Relaxed structures: amorphous SiO2/HfO2 with an oxide layer of 75% La and 25% Gd

Each slab has the added oxide between SiO2 below and HfO2 above. Learned potentials melted, quenched and relaxed it. DFT then relaxed only its middle, for up to 12 steps.

A slab (Gd2Hf24La6O108Si24), relaxed in r2SCAN:
164
Lattice="10.5 0 0 0 10.5 0 0 0 30" pbc="T T F"
O 4.412 6.795 5.468
O 7.144 5.593 5.569
O 6.762 8.245 5.607
O 9.366 8.758 5.616
O 7.743 0.365 5.802
O 1.712 7.989 5.798
O 1.966 5.513 6.004
Si 6.051 6.814 5.983
O 9.973 4.476 6.05
Si 2.872 6.86 6.188
Si 7.913 9.271 6.196
O 7.751 3.126 6.347
Si 8.308 4.665 6.373
Si 0.274 8.526 6.436
O 5.55 1.588 6.477
Si 7.18 1.645 6.677
Si 0.908 4.649 6.91
O 0.64 10.018 6.927
O 3.124 0.401 7.028
O 1.903 3.441 7.433
Si 4.538 0.977 7.595
O 5.881 6.712 7.595
O 10.245 7.582 7.635
O 8.402 5.485 7.77
O 3.268 7.054 7.766
O 7.734 9.245 7.845
Si 1.796 0.036 7.898
O 4.245 4.676 7.97
O 7.498 1.3 8.255
O 0.429 5.288 8.342
Si 3.195 3.532 8.444
Si 4.544 6.226 8.353
Si 9.655 6.299 8.42
O 5.365 10.351 8.446
O 4.045 2.17 8.553
O 1.057 1.199 8.793
Si 6.973 10.341 8.804
O 2.264 9.379 8.944
O 2.717 4.169 9.825
O 4.658 6.615 9.915
O 9.136 6.419 9.969
O 7.172 9.956 10.322
Si 0.794 1.297 10.419
O 8.887 3.755 10.518
Si 1.723 9.075 10.475
O 6.785 5.34 10.576
O 0.361 8.28 10.603
O 9.726 1.323 10.772
Si 8.375 5.236 10.84
O 1.544 0.065 11.134
Si 5.72 6.432 11.107
O 1.373 2.575 11.237
Si 2.675 3.511 11.268
Si 8.931 2.507 11.58
O 6.481 7.78 11.597
O 2.782 8.41 11.573
O 4.015 2.847 11.748
Si 6.801 9.412 11.821
O 7.505 1.927 12.008
Gd 9.5 7.771 12.235
O 2.334 4.75 12.318
O 4.964 5.729 12.372
O 8.687 5.668 12.357
O 5.596 10.169 12.519
O 8.19 9.486 12.672
Gd 5.51 1.79 12.865
O 9.636 2.917 13.003
Si 2.401 8.23 13.135
Si 3.595 5.387 13.151
O 0.827 8.108 13.511
O 3.09 6.846 13.689
O 3.092 9.226 14.213
La 8.847 0.956 14.376
O 0.926 1.122 14.547
La 1.252 3.516 14.489
O 3.731 4.563 14.495
O 3.917 1.766 14.619
La 8.21 4.756 14.592
O 8.605 7.176 14.593
O 6.765 2.545 14.664
Hf 2.626 0.432 15.073
O 0.13 5.387 15.097
O 9.655 2.908 15.63
O 6.083 5.381 15.567
O 6.429 8.567 15.584
O 9.111 9.447 15.599
La 4.728 7.09 15.667
Si 8 8.261 15.663
La 0.333 7.374 15.831
La 5.131 3.284 16.061
O 2.428 3.713 16.758
O 2.665 0.382 17.008
O 2.643 7.375 17.015
Si 9.058 2.823 17.113
O 8.328 7.503 17.139
O 7.94 4.007 17.226
O 8.39 1.356 17.299
O 10.251 3.098 18.229
O 6.047 2.36 18.41
Hf 1.666 4.105 18.423
O 0.633 5.99 18.548
O 5.927 5.908 18.614
O 1.216 9.176 18.83
O 6.647 9.312 18.805
Hf 2.269 0.464 18.884
Hf 2.233 7.315 18.901
Hf 7.442 7.349 18.889
Hf 7.328 0.887 19
Hf 7.017 4.003 19.086
O 1.813 2.34 19.331
O 3.081 5.345 19.368
O 3.939 0.04 19.599
O 8.341 5.533 19.56
O 9.23 0.357 19.692
O 8.265 2.645 19.896
O 3.868 7.79 19.932
O 9.031 7.868 20.009
Hf 10.255 2.233 20.215
Hf 4.8 5.927 20.319
Hf 10.084 5.973 20.311
Hf 10.328 9.335 20.321
Hf 5.267 9.359 20.34
O 0.479 4.153 20.662
O 0.972 0.538 20.777
O 6.409 0.464 20.802
O 5.95 4.315 20.76
O 0.973 7.502 20.771
O 6.239 7.487 20.761
O 4.944 2.345 22.425
O 10.198 2.343 22.401
O 4.943 5.844 22.424
O 10.196 5.842 22.401
O 4.943 9.343 22.425
O 10.196 9.343 22.401
O 2.226 2.337 22.61
O 7.471 2.346 22.609
O 2.224 5.839 22.608
O 7.47 5.843 22.61
O 2.225 9.339 22.611
O 7.468 9.344 22.611
Hf 1.111 0.588 22.889
Hf 6.355 0.595 22.906
Hf 1.111 4.088 22.886
Hf 6.355 4.094 22.907
Hf 1.11 7.589 22.887
Hf 6.355 7.593 22.907
Hf 3.691 2.337 24.008
Hf 8.948 2.343 23.989
Hf 3.69 5.838 24.006
Hf 8.948 5.842 23.989
Hf 3.691 9.338 24.008
Hf 8.947 9.342 23.989
O 2.542 0.588 24.429
O 4.986 0.592 24.381
O 7.8 0.596 24.424
O 10.238 0.593 24.357
O 2.543 4.088 24.424
O 4.986 4.092 24.383
O 7.801 4.095 24.425
O 10.241 4.09 24.357
O 2.543 7.587 24.425
O 4.986 7.589 24.381
O 7.801 7.593 24.423
O 10.24 7.593 24.356

A slab (Gd2Hf24La6O108Si24), relaxed in r2SCAN:
164
Lattice="10.5 0 0 0 10.5 0 0 0 29" pbc="T T F"
O 4.008 6.889 5.076
O 0.987 2.714 5.214
O 1.86 5.415 5.203
O 1.375 8.033 5.26
O 0.278 0.039 5.407
O 5.607 4.732 5.447
O 6.736 7.254 5.461
O 9.162 8.438 5.614
Si 2.464 6.873 5.673
O 5.872 1.86 5.797
Si 0.933 4.253 5.836
Si 5.41 6.345 5.77
O 9.908 4.815 5.941
Si 0.179 8.973 5.913
Si 1.073 1.298 6.066
O 6.916 9.828 6.06
O 2.594 0.757 6.287
Si 6.163 3.413 6.264
O 7.766 3.491 6.282
Si 7.649 8.38 6.252
Si 6.219 0.589 6.794
Si 8.824 4.387 7.082
O 2.664 7.051 7.293
O 1.383 4.031 7.365
O 5.21 6.527 7.369
O 4.829 0.07 7.49
O 0.377 8.959 7.512
O 0.527 1.597 7.596
Si 3.307 0.58 7.742
O 5.564 3.476 7.764
O 8.032 5.595 7.762
O 7.292 1.156 7.906
O 7.77 8.082 7.862
Si 3.836 6.4 8.22
Si 0.557 3.048 8.344
O 9.531 3.603 8.322
O 3.46 4.846 8.343
O 3.392 2.081 8.365
Si 4.21 3.451 8.628
Si 1.456 8.793 8.69
O 2.446 10.055 8.704
Si 7.994 6.808 8.846
O 4.14 7.482 9.385
Si 6.996 0.509 9.548
O 6.206 9.507 9.669
O 1.216 3.084 9.767
O 6.642 6.844 9.778
O 9.178 6.65 9.88
O 1.444 7.817 9.872
Si 5.579 8.032 10.085
O 4.6 3.678 10.176
O 5.993 1.556 10.251
O 8.372 0.505 10.407
Si 5.763 2.956 11.065
O 7.088 3.796 11.293
Si 0.918 3.099 11.368
O 10.214 2.042 11.568
O 5.077 7.777 11.594
La 8.744 5.326 11.707
Si 9.2 0.782 11.829
O 0.509 4.596 11.821
O 2.318 2.605 11.988
La 2.268 6.744 11.951
O 10.069 9.929 12.1
O 4.962 2.658 12.482
O 5.49 10.032 12.717
Si 3.462 3.228 12.955
O 3.37 4.859 13.046
O 0.481 7.564 12.992
O 8.36 1.174 13.14
Si 5.065 8.549 13.071
Si 10.222 8.948 13.418
O 3.553 8.135 13.58
O 8.258 6.081 13.846
O 8.681 8.647 13.914
O 6.149 7.755 14.007
Gd 6.325 0.978 14.094
O 3.181 2.678 14.427
Si 7.68 7.483 14.48
O 0.527 9.729 14.593
O 4.495 10.447 15.248
O 5.651 2.661 15.468
Gd 2.622 9.137 15.483
La 3.408 5.076 15.623
La 9.696 1.172 15.738
La 9.687 5.274 15.831
O 7.512 0.288 15.898
O 8.743 3.215 15.897
Hf 3.934 1.693 16.041
O 1.203 4.071 15.995
O 7.732 7.347 16.084
O 2.177 6.955 16.231
O 2.148 0.638 16.527
O 3.467 3.365 17.083
La 6.85 3.415 17.413
O 5.192 1.296 17.735
O 8.199 5.386 17.711
O 5.508 5.647 17.706
Hf 6.773 10.396 17.683
O 0.197 1.851 17.839
O 5.635 8.679 17.786
Hf 1.571 3.592 17.925
O 0.295 5.488 17.945
O 2.931 8.94 17.853
O 0.468 8.838 17.987
Hf 7.058 7.114 18.05
Hf 1.788 7.114 18.251
O 8.113 9.045 18.313
Hf 1.708 0.12 18.429
O 8.031 1.299 18.382
O 2.712 5.205 18.491
O 2.498 2.041 18.965
Hf 9.456 5.275 19.437
Hf 4.476 5.474 19.417
Hf 4.391 8.829 19.406
Hf 4.356 1.652 19.536
Hf 9.53 2.005 19.492
Hf 9.663 8.669 19.485
O 8.359 3.607 19.558
O 8.431 7 19.619
O 3.26 7.197 19.665
O 5.25 3.543 19.776
O 3.167 10.419 19.82
O 5.731 0.021 19.906
O 0.133 0.092 19.896
O 0.424 3.611 19.86
O 0.466 7.09 19.941
O 5.769 7.075 19.9
O 4.507 1.81 21.579
O 9.758 1.813 21.568
O 4.507 5.309 21.58
O 9.761 5.315 21.565
O 4.503 8.817 21.58
O 9.757 8.824 21.565
O 1.789 1.814 21.771
O 7.035 1.811 21.773
O 1.79 5.311 21.767
O 7.035 5.314 21.766
O 1.786 8.816 21.773
O 7.033 8.814 21.767
Hf 0.676 7.063 22.049
Hf 0.673 0.066 22.053
Hf 5.919 0.063 22.063
Hf 0.675 3.562 22.05
Hf 5.922 3.562 22.06
Hf 5.921 7.063 22.06
Hf 3.259 1.811 23.165
Hf 8.513 1.812 23.156
Hf 3.258 5.309 23.163
Hf 8.511 5.314 23.15
Hf 3.257 8.813 23.166
Hf 8.51 8.814 23.152
O 4.555 0.062 23.541
O 9.806 0.066 23.528
O 4.555 3.558 23.536
O 9.806 3.565 23.521
O 4.556 7.061 23.536
O 9.808 7.066 23.518
O 2.111 0.064 23.587
O 7.365 0.061 23.585
O 2.111 3.563 23.587
O 7.366 3.567 23.581
O 2.114 7.06 23.581
O 7.367 7.065 23.58

A slab (Gd2Hf24La6O108Si24), relaxed in r2SCAN:
164
Lattice="10.5 0 0 0 10.5 0 0 0 30" pbc="T T F"
O 7.545 0.778 5.486
O 10.329 0.141 5.602
O 1.851 8.677 5.714
O 4.796 1.503 5.83
O 2.401 5.958 5.931
O 2.276 0.732 5.98
O 6.737 3.185 5.998
Si 8.825 0.057 6.214
Si 6.364 1.635 6.243
O 4.416 7.71 6.215
O 8.548 8.969 6.209
Si 1.202 10.078 6.307
O 6.147 5.694 6.41
Si 2.773 7.508 6.367
O 2.776 3.269 6.49
Si 3.366 1.736 6.596
O 0.393 4.509 6.946
Si 2.027 4.667 6.899
Si 6.69 4.343 7.11
O 9.346 6.672 7.15
Si 5.548 6.995 7.171
Si 8.456 7.984 7.475
O 8.913 0.657 7.746
O 8.212 4.478 7.653
O 6.854 7.806 7.683
O 6.475 1.238 7.825
Si 9.656 5.201 7.761
O 0.888 9.844 7.897
O 2.497 7.604 7.966
O 3.584 1.217 8.112
O 5.593 3.934 8.252
O 2.55 5.073 8.387
O 4.798 6.534 8.531
Si 7.773 1.135 8.808
O 9.142 8.653 8.779
Si 3.217 6.475 8.877
Si 0.05 9.358 9.2
O 10.115 5.268 9.309
Si 3.812 1.24 9.696
O 8.159 2.416 9.733
Si 5.356 3.753 9.837
O 7.406 10.465 9.944
O 10.332 0.181 10.113
O 5.105 2.165 10.099
O 0.86 8.254 10.074
O 4.091 10.256 10.31
O 3.021 6.682 10.446
O 2.512 1.859 10.479
O 4.028 4.38 10.495
O 6.674 4.34 10.58
Si 10.33 5.187 10.89
Si 7.88 3.319 11.098
O 9.3 4.079 11.418
O 1.391 4.895 11.356
Si 3.028 5.327 11.351
O 9.923 6.639 11.595
Si 0.561 7.853 11.611
Si 7.371 10.087 11.573
Si 10.155 0.275 11.717
Si 4.408 10.126 11.92
O 5.923 0.163 12.134
Si 2.26 1.829 12.102
O 8.641 0.507 12.151
O 7.582 8.602 12.175
O 0.089 9.29 12.257
O 0.705 1.321 12.383
O 7.307 2.774 12.468
O 3.175 0.528 12.591
O 1.652 7.373 12.654
O 4.151 8.748 12.671
O 3.717 5.549 12.792
O 2.673 3.116 12.922
La 5.408 3.21 13.665
Gd 8.433 7.14 13.856
Gd 4.638 7.169 14.04
La 1.905 9.238 14.096
La 1.57 5.218 14.179
O 9.738 5.38 14.489
O 6.482 6.113 14.497
O 4.725 1.399 14.65
O 10.281 8.358 14.668
O 2.738 7.084 15.169
O 4.235 4.248 15.601
O 6.985 3.776 15.686
O 3.548 9.679 15.722
Si 4.481 0.51 15.94
O 1.4 3.732 15.977
O 7.968 8.183 15.982
La 9.243 3.777 16.073
Hf 5.806 5.186 16.429
O 5.95 0.009 16.475
O 0.03 0.14 16.546
Hf 9.826 8.763 16.485
O 5.407 7.364 16.606
O 3.584 1.471 17.018
Hf 2.968 3.638 17.135
Hf 6.58 8.826 17.228
O 0.475 7.394 17.294
La 3.093 7.71 17.442
O 3.903 5.356 17.788
O 9.135 5.228 17.977
O 9.121 2.278 18.208
O 8.728 9.676 18.232
O 6.252 4.568 18.287
Hf 10.201 0.706 18.425
O 1.478 4.557 18.452
O 4.485 9.748 18.507
O 1.588 9.866 18.563
Hf 3.059 0.779 18.909
Hf 0.187 6.107 18.866
O 3.43 2.806 19.162
O 6.818 8.177 19.152
O 1.211 1.755 19.388
O 1.884 7.214 19.516
La 8.141 3.912 19.68
Hf 4.828 5.242 19.687
O 4.528 7.168 19.709
O 9.903 7.66 20.054
Hf 1.669 3.614 20.187
Hf 5.084 8.952 20.215
Hf 8.377 8.992 20.152
Hf 1.207 8.831 20.259
O 10.388 4.778 20.528
O 10.06 10.246 20.491
O 3.124 4.873 20.736
O 6.533 5.15 20.745
O 3.156 10.065 20.667
O 6.714 10.119 20.728
O 1.404 3.691 22.325
O 4.905 3.69 22.322
O 8.408 3.692 22.32
O 1.397 8.942 22.317
O 4.907 8.94 22.317
O 8.417 8.942 22.317
O 1.405 0.969 22.512
O 4.906 0.966 22.513
O 8.408 0.969 22.509
O 1.403 6.217 22.513
O 4.904 6.215 22.514
O 8.405 6.218 22.509
Hf 3.152 5.101 22.807
Hf 6.655 5.102 22.804
Hf 10.153 5.1 22.805
Hf 3.153 10.355 22.801
Hf 6.658 10.353 22.799
Hf 10.156 10.35 22.802
Hf 1.404 2.435 23.907
Hf 4.906 2.438 23.904
Hf 8.408 2.436 23.902
Hf 1.402 7.689 23.901
Hf 4.905 7.688 23.901
Hf 8.407 7.688 23.9
O 3.155 1.289 24.328
O 6.657 1.288 24.327
O 10.155 1.285 24.33
O 3.155 3.731 24.28
O 6.657 3.73 24.275
O 10.151 3.728 24.279
O 3.153 6.542 24.329
O 6.655 6.54 24.328
O 10.152 6.536 24.329
O 3.151 8.981 24.269
O 6.658 8.981 24.269
O 10.156 8.98 24.28

A slab (Gd2Hf24La6O108Si24), relaxed in r2SCAN:
164
Lattice="10.5 0 0 0 10.5 0 0 0 29" pbc="T T F"
O 6.318 6.711 5.043
O 3.939 5.173 5.066
O 8.316 8.392 5.221
O 1.421 1.264 5.297
O 9.181 1.003 5.363
O 1.202 4.577 5.361
O 3.978 0.631 5.497
O 5.67 9.144 5.529
O 0.269 9.429 5.497
O 8.992 4.563 5.559
O 10.44 6.802 5.569
O 6.534 1.057 5.722
Si 5.37 5.598 5.734
Si 6.825 8.054 5.804
Si 0.126 0.5 5.88
O 6.305 4.277 5.891
Si 9.786 8.22 5.928
Si 2.709 4.539 5.953
Si 10.389 5.257 6.042
Si 5.329 0.082 6.172
Si 2.78 1.459 6.166
O 3.137 3.019 6.251
Si 7.97 1.132 6.444
Si 7.769 4.099 6.549
O 8.038 2.604 7.079
O 4.993 6.322 7.135
O 2.613 5.385 7.338
O 7.034 8.044 7.433
O 0.086 0.824 7.492
O 9.595 8.329 7.543
O 8.042 10.459 7.556
O 2.591 0.856 7.667
O 10.423 5.112 7.676
O 5.168 0.045 7.795
O 7.86 4.992 7.899
Si 8.206 8.943 8.122
Si 3.793 6.082 8.178
Si 1.27 0.757 8.594
Si 9.235 4.966 8.768
O 3.573 7.542 8.819
O 1.341 9.733 9.166
Si 4.929 0.295 9.403
O 4.053 5.042 9.415
O 9.303 6.353 9.624
O 8.333 8.825 9.731
O 1.24 1.812 9.8
O 5.925 1.49 9.889
O 9.296 3.816 9.887
O 5.192 9.299 10.029
O 3.518 0.705 10.108
Si 4.235 8.019 10.232
Si 9.243 7.693 10.487
Si 1.484 9.189 10.674
O 0.194 8.281 10.896
Si 2.286 1.328 11.005
Si 4.467 5.165 10.999
O 5.02 6.792 10.982
O 2.84 8.357 11.066
O 5.473 3.871 11.232
Si 6.072 2.34 11.294
O 7.694 2.489 11.507
Si 9.007 3.47 11.458
O 1.475 0.004 11.65
O 8.659 7.359 11.955
O 2.683 2.39 12.068
O 10.213 2.695 12.154
O 3.379 5.3 12.168
O 8.633 4.768 12.411
O 5.519 1.38 12.469
O 0.484 5.966 12.786
Si 9.411 6.193 12.849
La 9.2 0.655 13.061
O 4.553 9.353 13.159
La 1.643 3.93 13.361
O 7.117 9.969 13.445
Si 5.576 0.071 13.494
La 3.528 7.411 13.56
O 8.861 6.487 14.33
O 5.582 6.65 14.342
O 8.381 2.121 14.548
O 10.39 0.276 14.855
O 5.244 0.558 15.006
Gd 8.269 4.359 15.034
La 7.269 8.096 15.002
O 3.33 4.343 15.084
O 0.349 3.272 15.415
O 6.173 3.893 15.467
Hf 4.862 5.369 15.743
O 3.472 6.98 15.969
Hf 9.809 1.645 16.142
Gd 6.375 1.822 16.34
O 8.01 0.157 16.608
O 7.522 6.457 16.606
O 8.351 3.13 16.798
La 2.3 3.407 17.06
La 2.778 10.265 17.315
O 1.043 1.418 17.374
O 4.286 1.652 17.715
O 4.573 5.254 17.77
O 1.709 8.368 17.787
O 1.802 5.406 17.879
O 9.615 8.541 18.04
O 4.397 8.635 17.981
O 9.694 5.107 18.146
Hf 3.093 6.948 18.054
Hf 8.5 6.807 18.319
O 9.242 1.565 18.421
Hf 8.338 10.112 18.501
Hf 8.379 3.602 18.697
O 6.46 3.019 18.852
O 7.241 8.299 18.919
O 6.528 0.202 19.147
O 7.35 5.374 19.268
O 1.495 3.268 19.372
O 1.583 10.384 19.462
Hf 0.456 1.548 19.552
Hf 5.114 1.637 19.55
Hf 5.451 4.97 19.575
Hf 0.675 5.179 19.596
Hf 0.598 8.569 19.554
Hf 5.458 8.817 19.605
O 4.602 6.844 19.945
O 1.818 6.914 19.854
O 9.733 6.865 20.076
O 9.613 10.241 20.12
O 4.246 10.381 20.14
O 4.298 3.415 20.153
O 9.64 3.389 20.192
O 0.35 1.608 21.741
O 5.6 1.609 21.743
O 0.35 5.118 21.739
O 5.6 5.114 21.743
O 0.352 8.616 21.74
O 5.601 8.615 21.742
O 3.073 1.619 21.936
O 8.322 1.619 21.936
O 3.073 5.118 21.937
O 8.322 5.118 21.935
O 3.073 8.617 21.936
O 8.324 8.617 21.936
Hf 4.187 3.368 22.229
Hf 9.436 3.369 22.226
Hf 4.188 6.869 22.226
Hf 9.438 6.868 22.224
Hf 4.189 10.368 22.226
Hf 9.438 10.368 22.224
Hf 1.602 1.615 23.325
Hf 6.853 1.615 23.327
Hf 1.601 5.117 23.325
Hf 6.853 5.117 23.327
Hf 1.602 8.616 23.325
Hf 6.854 8.616 23.326
O 0.31 3.369 23.695
O 5.56 3.367 23.7
O 0.309 6.869 23.697
O 5.56 6.871 23.699
O 0.309 10.367 23.697
O 2.75 10.367 23.749
O 5.56 10.368 23.698
O 8.001 10.367 23.749
O 2.75 3.367 23.753
O 8.001 3.369 23.753
O 2.75 6.867 23.75
O 8.002 6.865 23.751

A slab (Gd2Hf24La6O108Si24), relaxed in r2SCAN:
164
Lattice="10.5 0 0 0 10.5 0 0 0 29" pbc="T T F"
O 1.486 5.811 5.051
O 1.448 0.438 5.345
O 2.027 2.975 5.307
O 0.643 8.482 5.408
O 9.312 0.175 5.726
O 3.98 1.221 5.722
O 10.128 4.132 5.804
Si 1.259 4.335 5.764
O 6.756 0.891 5.888
Si 2.407 1.551 6.041
Si 1.515 7.2 5.96
O 5.111 9.277 5.969
Si 0.287 9.986 5.967
O 3.102 7.544 6.174
Si 5.26 0.381 6.293
Si 8.188 0.898 6.7
Si 4.492 8.036 6.852
O 8.543 2.497 7.027
O 7.865 5.227 6.981
O 5.612 6.841 7.048
Si 9.067 4.085 7.059
O 1.867 4.511 7.268
O 0.76 6.857 7.366
O 0.387 9.993 7.59
O 2.063 1.444 7.671
Si 6.961 6.324 7.846
O 5.217 0.581 7.894
O 8.077 10.421 8.045
Si 0.943 5.465 8.188
O 10.018 4.666 8.31
O 7.754 7.709 8.279
O 4.125 8.691 8.309
Si 0.948 0.635 8.591
Si 7.703 9.153 8.972
Si 4.861 9.972 9.002
O 10.3 1.655 9.14
O 6.65 5.364 9.162
O 1.709 5.799 9.541
O 6.239 9.381 9.634
O 5.767 2.902 9.904
O 8.298 3.262 9.939
O 1.542 10.369 9.891
O 4.243 0.543 10.096
O 8.801 9.039 10.134
Si 6.878 4.096 10.22
Si 9.425 2.213 10.399
Si 4.785 1.945 10.783
Si 1.692 6.466 10.99
O 2.044 8.034 11.065
O 8.794 0.947 11.248
O 3.613 3.002 11.262
Si 1.595 9.608 11.343
O 10.477 2.895 11.444
Si 9.048 9.849 11.482
O 0.21 6.171 11.578
O 6.863 4.634 11.722
O 2.821 5.634 11.85
O 0.054 9.56 11.946
O 5.558 1.422 12.096
Si 3.267 4.116 12.378
O 2.466 10.284 12.474
O 8.032 9.383 12.657
Si 0.357 3.186 12.973
O 1.931 3.534 13.123
Si 10.192 6.109 13.107
O 8.783 6.765 13.434
O 4.335 4.507 13.526
O 10.025 4.499 13.527
O 6.003 7.53 13.607
Si 5.6 1.251 13.691
Gd 6.964 5.426 13.767
Si 6.985 8.784 13.765
O 6.058 10.165 14.007
O 0.005 2.088 14.091
O 0.849 6.707 14.075
O 6.669 2.252 14.36
La 3.213 6.7 14.401
O 4.219 1.361 14.501
La 1.991 0.379 14.711
La 8.644 0.683 14.741
O 7.708 8.816 15.244
O 10.432 9.838 15.195
O 3.087 8.773 15.469
La 4.389 3.442 15.786
O 5.841 5.444 15.779
O 8.54 5.457 15.829
La 9.893 7.752 15.757
Gd 10.003 3.797 16.041
O 2.731 5.401 16.104
O 2.324 2.187 16.232
La 5.144 9.198 16.271
O 8.69 2.149 16.372
Hf 7.113 5.456 17.306
O 6.217 3.503 17.591
O 1.123 7.367 17.737
O 6.357 7.551 17.696
O 6.462 0.207 17.755
O 0.929 3.9 17.792
O 3.851 10.425 17.823
O 8.926 7.507 17.919
O 1.303 0.274 18.023
O 3.691 7.381 17.985
O 8.931 0.169 18.072
O 3.569 3.806 18.084
O 8.705 3.993 18.05
Hf 2.412 5.64 18.116
Hf 7.695 2.037 18.182
Hf 2.192 2.159 18.209
Hf 2.332 9.014 18.364
Hf 7.679 9.061 18.451
O 6.126 5.496 19.231
Hf 5.053 3.761 19.447
Hf 5.008 0.296 19.469
Hf 10.324 0.318 19.501
Hf 10.125 3.973 19.5
Hf 5.06 7.242 19.466
Hf 10.223 7.244 19.489
O 6.139 2.013 19.624
O 0.768 2.161 19.638
O 0.949 5.6 19.585
O 0.865 9 19.74
O 3.594 1.923 19.826
O 6.13 9.049 19.754
O 8.823 2.075 19.883
O 3.671 5.601 19.893
O 8.968 5.645 20.025
O 8.879 9.022 20.021
O 3.589 9.064 19.968
O 4.792 0.305 21.594
O 10.039 0.315 21.582
O 4.796 3.808 21.592
O 10.041 3.812 21.586
O 4.796 7.3 21.597
O 10.044 7.309 21.587
O 2.265 0.3 21.778
O 7.512 0.315 21.786
O 2.266 3.8 21.78
O 7.514 3.817 21.791
O 2.27 7.299 21.785
O 7.514 7.312 21.789
Hf 3.382 2.052 22.072
Hf 8.627 2.064 22.071
Hf 3.384 5.548 22.075
Hf 8.63 5.564 22.075
Hf 3.382 9.051 22.076
Hf 8.627 9.064 22.069
Hf 0.792 0.303 23.166
Hf 6.044 0.31 23.18
Hf 0.793 3.8 23.169
Hf 6.043 3.81 23.182
Hf 0.794 7.301 23.171
Hf 6.045 7.307 23.184
O 4.749 2.06 23.549
O 10 2.06 23.542
O 9.998 5.558 23.548
O 9.996 9.064 23.54
O 1.941 2.049 23.593
O 7.192 2.061 23.602
O 1.939 5.547 23.594
O 4.746 5.552 23.557
O 7.191 5.564 23.608
O 1.937 9.05 23.594
O 4.746 9.057 23.555
O 7.189 9.061 23.599

A slab (Gd2Hf24La6O108Si24), relaxed in r2SCAN:
164
Lattice="10.5 0 0 0 10.5 0 0 0 30" pbc="T T F"
O 3.78 10.468 5.423
O 1.109 0.936 5.502
O 9.047 0.356 5.713
O 6.567 9.819 5.682
O 8.426 7.992 5.84
Si 2.573 0.771 6.183
Si 8.095 9.594 6.214
Si 10.237 1.318 6.337
O 10.096 2.97 6.347
O 6.473 6.124 6.339
Si 5.128 10.182 6.347
O 3.135 2.263 6.521
O 8.878 5.301 6.586
Si 7.968 6.648 6.696
O 5.051 3.951 6.867
O 5.435 1.147 7.029
O 4.681 8.892 7.233
Si 4.541 2.48 7.318
Si 9.962 4.317 7.31
Si 5.628 5.337 7.49
O 0.673 5.413 7.589
O 2.347 10.496 7.619
O 8.275 9.634 7.827
O 10.433 0.871 7.892
O 2.32 7.533 8.008
O 4.578 6.407 8.097
Si 3.906 7.888 8.246
O 7.896 7.128 8.265
Si 0.96 6.769 8.483
O 10.276 7.886 8.471
Si 1.273 0.52 8.723
O 6.603 4.826 8.688
O 9.624 3.639 8.756
Si 8.754 8.41 8.779
O 4.354 2.448 8.924
O 1.867 1.879 9.395
O 4.06 8.483 9.743
Si 3.12 2.744 9.935
O 2.616 4.3 9.97
O 0.84 10.115 9.988
O 1.028 6.361 10.062
Si 9.579 3.241 10.329
Si 6.803 4.623 10.307
O 8.509 8.771 10.285
O 9.855 1.692 10.746
O 8.09 3.722 10.712
Si 1.519 5.033 10.908
O 5.563 3.887 11.02
O 6.999 6.095 11.003
O 6.215 9.497 10.952
O 0.198 4.115 11.125
Si 4.733 8.923 11.156
Si 0.164 0.386 11.313
O 3.534 2.414 11.452
Si 7.79 9.472 11.592
O 3.687 9.861 11.941
O 4.988 7.536 12.049
O 9.777 9.743 12.026
Si 4.894 2.946 12.199
O 7.791 0.425 12.27
O 1.403 0.741 12.293
O 1.942 5.671 12.318
Si 6.504 6.905 12.316
La 0.265 7.664 12.408
O 5.652 1.612 12.626
O 7.627 8.122 12.614
Si 2.554 10.328 13.037
Si 6.996 1.198 13.456
O 4.671 3.853 13.495
O 1.863 8.957 13.585
O 6.351 6.104 13.68
La 3.715 5.875 13.905
O 7.699 2.5 14.058
O 3.197 0.76 14.188
O 10.089 7.384 14.38
O 6.731 0.043 14.596
Gd 7.952 7.672 15.174
Gd 6.564 3.936 15.327
Si 3.522 1.535 15.601
O 5.117 1.95 15.688
O 3.422 7.276 15.727
O 0.231 0.068 15.916
O 2.444 2.689 15.938
O 4.579 4.887 16.07
O 6.967 6.024 16.136
La 1.008 8.547 16.061
O 6.037 8.551 16.215
Hf 5.836 0.027 16.371
La 0.05 2.093 16.393
O 3.608 0.29 16.727
Hf 5.155 6.744 16.654
O 8.534 3.566 16.796
O 9.262 7.821 16.901
O 7.313 0.459 17.541
La 3.171 3.955 18.124
O 1.714 1.95 18.43
O 4.657 6.341 18.499
O 1.927 9.121 18.626
O 4.464 2.02 18.706
Hf 8.682 4.083 18.685
O 10.094 5.627 18.695
O 7.636 5.796 18.685
O 2.133 6.006 18.744
O 9.618 2.08 18.772
Hf 8.87 7.381 18.778
O 4.516 9.313 18.777
Hf 3.125 0.457 18.898
O 9.718 9.37 18.907
Hf 8.505 0.418 19.151
Hf 3.178 7.619 19.281
O 7.03 3.374 19.613
O 7.212 8.285 19.615
O 1.762 3.883 20.225
La 6.06 5.692 20.245
O 6.917 0.544 20.334
Hf 0.623 2.228 20.276
Hf 5.593 2.224 20.346
Hf 0.781 5.659 20.318
Hf 0.621 9.25 20.377
Hf 5.742 9.337 20.372
O 1.759 0.461 20.465
O 9.752 3.966 20.72
O 9.788 7.426 20.693
O 1.811 7.552 20.735
O 4.385 0.477 20.793
O 4.582 3.918 20.798
O 4.556 7.624 20.837
O 9.741 0.497 20.861
O 0.421 2.236 22.461
O 5.674 2.236 22.466
O 0.424 5.732 22.459
O 5.673 5.737 22.467
O 0.423 9.233 22.461
O 5.677 9.233 22.465
O 3.148 2.238 22.663
O 8.394 2.237 22.654
O 3.147 5.739 22.661
O 8.396 5.739 22.654
O 3.146 9.24 22.663
O 8.398 9.237 22.655
Hf 9.511 0.488 22.942
Hf 9.511 3.988 22.941
Hf 9.512 7.488 22.942
Hf 4.262 0.488 22.954
Hf 4.263 3.99 22.951
Hf 4.26 7.49 22.953
Hf 1.675 2.237 24.047
Hf 6.928 2.235 24.049
Hf 1.674 5.735 24.047
Hf 6.93 5.738 24.048
Hf 1.673 9.236 24.048
Hf 6.93 9.234 24.049
O 0.382 0.487 24.416
O 5.636 0.486 24.423
O 0.381 3.988 24.415
O 5.635 3.99 24.424
O 0.381 7.487 24.416
O 5.634 7.492 24.423
O 2.822 0.488 24.478
O 8.077 0.486 24.47
O 2.823 3.988 24.475
O 8.075 3.988 24.467
O 2.82 7.488 24.476
O 8.078 7.486 24.471
